Relaxed structures: In0.125Ga0.875As/In0.3125Ga0.6875P on In0.3125Ga0.6875P(001)

Each layer is strained to the substrate's lattice, and an alloy is one quasirandom cell.

Bulk In0.125Ga0.875As, strained in its (001) plane (16 As, 14 Ga and 2 In atoms), relaxed in r2SCAN+rVV10:
32
Lattice="7.8857 0 0 0 7.8857 0 0 0 11.6474" pbc="T T T"
Ga 0.022 3.961 0.692
Ga 3.924 3.958 0.701
In 0.022 7.876 0.706
Ga 3.918 7.87 0.709
As 5.919 4.031 2.089
As 1.971 3.942 2.184
As 5.821 7.793 2.183
As 2.059 0.005 2.278
Ga 1.989 1.993 3.676
In 5.904 1.993 3.662
Ga 1.986 5.896 3.666
Ga 5.899 5.889 3.657
As 3.945 5.896 5.117
As 7.883 5.911 5.096
As 0.089 1.973 5.186
As 3.859 1.981 5.207
Ga 0.015 3.962 6.578
Ga 3.93 3.96 6.577
Ga 0.015 7.866 6.576
Ga 3.929 7.863 6.577
As 5.901 3.944 7.987
As 1.986 3.958 8.008
As 1.973 7.872 8.028
As 5.913 7.884 8.008
Ga 1.99 1.986 9.438
Ga 5.894 1.986 9.439
Ga 1.988 5.902 9.439
Ga 5.892 5.901 9.438
As 0.001 2.061 10.83
As 0.009 5.83 10.809
As 3.94 1.969 10.919
As 3.925 5.916 10.898

A superlattice of the two layers (24 As, 35 Ga, 13 In and 24 P atoms), relaxed in r2SCAN:
96
Lattice="7.8857 0 0 0 7.8857 0 0 0 34.2106" pbc="T T T"
In 0.051 7.853 0.711
Ga 0.056 3.982 0.754
Ga 3.895 3.975 0.79
Ga 3.886 7.85 0.775
As 5.928 4.036 2.116
As 5.836 7.791 2.182
As 1.966 3.967 2.274
As 2.043 7.875 2.341
Ga 1.986 1.992 3.71
In 5.912 1.988 3.667
Ga 1.981 5.905 3.739
Ga 5.905 5.897 3.67
As 3.96 5.903 5.142
As 7.87 5.915 5.127
As 0.084 1.973 5.203
As 3.869 1.98 5.216
Ga 0.01 3.96 6.588
Ga 3.937 3.958 6.586
Ga 0.01 7.87 6.587
Ga 3.936 7.869 6.587
As 5.915 0.001 8.008
As 5.905 3.945 7.994
As 1.984 3.959 8.005
As 1.973 7.872 8.02
Ga 1.985 1.982 9.422
Ga 5.901 1.982 9.426
Ga 1.983 5.906 9.428
Ga 5.899 5.906 9.429
As 0.001 2.044 10.816
As 0.009 5.848 10.806
As 3.943 1.965 10.879
As 3.929 5.92 10.867
Ga 0.018 3.954 12.296
Ga 3.931 3.951 12.288
Ga 3.923 7.875 12.313
In 0.015 7.882 12.375
As 1.981 3.932 13.747
As 5.911 4.018 13.678
As 5.788 7.799 13.826
As 2.094 0.018 13.894
Ga 2.01 5.872 15.215
Ga 2.025 2.021 15.272
In 5.869 2.014 15.291
Ga 5.861 5.86 15.252
As 0.011 5.904 16.566
As 0.108 1.972 16.714
As 3.911 5.79 16.72
As 3.842 2.092 16.868
In 0.043 3.989 18.29
In 0.055 7.831 18.278
In 3.893 7.839 18.289
Ga 3.889 3.99 18.356
P 5.83 4.042 19.677
P 5.921 7.784 19.744
P 2.044 3.966 19.835
P 1.971 7.871 19.904
In 5.905 1.985 21.127
Ga 5.901 5.899 21.114
Ga 1.985 1.985 21.179
Ga 1.983 5.905 21.201
P 3.975 5.913 22.488
P 7.853 5.899 22.471
P 0.082 1.979 22.571
P 3.863 1.971 22.587
Ga 3.951 3.972 23.843
Ga 7.878 3.971 23.843
Ga 3.95 7.854 23.845
Ga 7.877 7.852 23.844
P 1.972 4.043 25.117
P 1.981 7.78 25.135
P 5.9 0.002 25.202
P 5.913 3.94 25.183
In 1.986 1.979 26.544
Ga 5.898 1.985 26.541
Ga 1.985 5.899 26.524
Ga 5.902 5.901 26.527
P 0.011 5.915 27.804
P 7.781 1.964 27.922
P 3.932 5.836 27.873
P 4.044 2.058 27.991
Ga 3.952 3.983 29.341
In 0.001 3.978 29.396
In 0.001 7.843 29.409
In 3.95 7.852 29.392
P 2.098 3.938 30.809
P 5.794 4.062 30.784
P 5.912 7.771 30.934
P 1.983 0.012 30.955
Ga 2.023 2.017 32.227
In 5.875 2.018 32.244
Ga 2.013 5.874 32.184
Ga 5.868 5.869 32.271
P 0.032 5.793 33.474
P 0.113 2.096 33.584
P 3.901 5.903 33.617
P 3.841 1.977 33.727
